Relaxed structures: Pca21 PtGeSe(010) on F-43m SiC(100)

1 cell of PtGeSe(010) on 4 of SiC(100), with [100] along [01-1]; the film is strained by +2.4% and +1.9% in the plane and −1.2% along its normal. The learned potential PET-MAD placed the film on the substrate, for up to three pairs of terminations. DFT then relaxed up to 6 Å on each side of the interface, with the rest of the substrate held and the rest of the film rigid, and the same atoms of each slab alone.

The strained slab of Pca21 PtGeSe(010) alone (16 Ge, 16 Pt and 16 Se atoms), relaxed in r2SCAN+rVV10:
48
Lattice="0 6.1523 0 -6.1523 0 0 0 0 35.84" pbc="T T F"
Se -3.19 2.28 6.697
Se -0.114 3.87 6.697
Pt -0.913 1.542 7.526
Pt -3.989 4.607 7.526
Ge -4.724 0.806 8.021
Ge -1.647 5.343 8.022
Ge -1.769 2.3 9.676
Ge -4.846 3.849 9.676
Pt -4.05 1.575 10.3
Pt -0.974 4.574 10.301
Se -0.275 0.808 11.024
Se -3.352 5.341 11.024
Se -3.329 2.261 12.732
Se -0.254 3.888 12.733
Pt -0.946 1.474 13.459
Pt -4.022 4.675 13.458
Ge -4.777 0.802 14.138
Ge -1.702 5.347 14.139
Ge -1.7 2.269 15.677
Ge -4.776 3.878 15.676
Pt -4.02 1.599 16.355
Pt -0.944 4.549 16.356
Se -0.252 0.811 17.085
Se -3.329 5.338 17.083
Se -3.329 2.261 18.753
Se -0.254 3.888 18.754
Pt -0.946 1.474 19.48
Pt -4.022 4.675 19.48
Ge -4.777 0.802 20.16
Ge -1.702 5.347 20.161
Ge -1.7 2.269 21.698
Ge -4.776 3.878 21.698
Pt -4.02 1.599 22.377
Pt -0.944 4.549 22.377
Se -0.252 0.811 23.107
Se -3.329 5.338 23.105
Se -3.345 2.271 24.796
Se -0.268 3.877 24.795
Pt -0.979 1.493 25.507
Pt -4.054 4.656 25.506
Ge -4.837 0.783 26.13
Ge -1.762 5.365 26.128
Ge -1.696 2.261 27.802
Ge -4.773 3.89 27.804
Pt -4.041 1.533 28.297
Pt -0.968 4.618 28.296
Se -0.195 0.795 29.122
Se -3.271 5.355 29.123

The interface (36 C, 16 Ge, 16 Pt, 16 Se and 36 Si atoms), relaxed in r2SCAN+rVV10:
120
Lattice="0 6.1523 0 -6.1523 0 0 0 0 57.6" pbc="T T F"
Si -4.624 1.548 6.837
Si -1.548 4.625 6.837
C -4.614 0.67 8.476
C -4.614 2.413 8.479
C -1.538 3.746 8.476
C -1.538 5.489 8.479
Si -3.078 0.002 9.417
Si 0 0.004 9.416
Si -3.076 3.081 9.416
Si -0.002 3.078 9.417
C -2.994 1.541 10.521
C -0.082 1.541 10.522
C -6.071 4.617 10.521
C -3.158 4.617 10.522
Si -4.615 1.541 11.583
Si -1.539 4.617 11.583
Si -1.538 1.54 11.653
Si -4.615 4.616 11.653
C -4.615 0.017 12.703
C -4.615 3.063 12.703
C -1.538 3.093 12.703
C -1.538 6.139 12.703
Si -3.076 0 13.789
Si 0 0 13.789
Si -3.076 3.076 13.789
Si 0 3.076 13.789
C -3.076 1.538 14.876
C 0 1.538 14.876
C -3.076 4.614 14.876
C 0 4.614 14.876
Si -4.614 1.538 15.964
Si -1.538 1.538 15.964
Si -4.614 4.614 15.964
Si -1.538 4.614 15.964
C -4.614 0 17.051
C -1.538 0 17.051
C -4.614 3.076 17.051
C -1.538 3.076 17.051
Si -3.076 0 18.139
Si 0 0 18.139
Si -3.076 3.076 18.139
Si 0 3.076 18.139
C -3.076 1.538 19.227
C 0 1.538 19.227
C -3.076 4.614 19.227
C 0 4.614 19.227
Si -4.614 1.538 20.314
Si -1.538 1.538 20.314
Si -4.614 4.614 20.314
Si -1.538 4.614 20.314
C -4.614 3.083 21.406
C -1.539 3.082 21.407
C -4.608 6.149 21.396
C -1.545 6.149 21.399
Si -3.077 3.091 22.496
Si 0 3.085 22.497
Si -6.151 6.147 22.47
Si -3.079 6.15 22.497
C -6.148 1.517 23.542
C -3.078 1.548 23.569
C -3.078 4.623 23.621
C 0.001 4.638 23.581
Si -4.617 1.582 24.645
Si -1.533 1.579 24.63
Si -4.628 4.582 24.712
Si -1.527 4.595 24.708
C -4.582 0.029 25.737
C -4.748 3.057 25.735
C -1.386 3.057 25.69
C -1.564 0.049 25.752
Si -3.083 0.195 26.869
Si -0.018 2.881 26.886
Se -6.133 0.258 26.958
Se -2.856 4.457 28.36
Pt -0.492 3.509 29.106
Pt -3.459 0.666 29.153
Ge -4.353 2.878 29.755
Ge -1.308 1.409 29.926
Ge -1.314 4.337 31.346
Ge -4.371 5.954 31.301
Pt -0.525 0.46 32.01
Pt -3.632 3.691 32.012
Se -2.945 1.258 32.752
Se -6.004 2.883 32.757
Se -2.933 4.319 34.422
Se -6.011 5.946 34.423
Pt -3.626 0.581 35.148
Pt -0.549 3.532 35.149
Ge -1.306 1.253 35.829
Ge -4.381 2.861 35.828
Ge -1.304 4.327 37.367
Ge -4.38 5.936 37.366
Pt -0.548 0.455 38.046
Pt -3.624 3.657 38.046
Se -2.933 1.243 38.773
Se -6.008 2.869 38.775
Se -2.933 4.319 40.443
Se -6.011 5.946 40.444
Pt -3.626 0.581 41.17
Pt -0.549 3.532 41.171
Ge -1.306 1.253 41.851
Ge -4.381 2.861 41.85
Ge -1.304 4.327 43.389
Ge -4.38 5.936 43.388
Pt -0.548 0.455 44.068
Pt -3.624 3.657 44.067
Se -2.933 1.243 44.795
Se -6.008 2.869 44.797
Se -2.949 4.329 46.486
Se -6.024 5.935 46.485
Pt -3.658 0.561 47.196
Pt -0.583 3.551 47.197
Ge -1.366 1.271 47.818
Ge -4.441 2.841 47.82
Ge -1.3 4.319 49.493
Ge -4.377 5.948 49.494
Pt -0.572 0.524 49.986
Pt -3.645 3.591 49.987
Se -2.875 1.26 50.814
Se -5.951 2.853 50.812
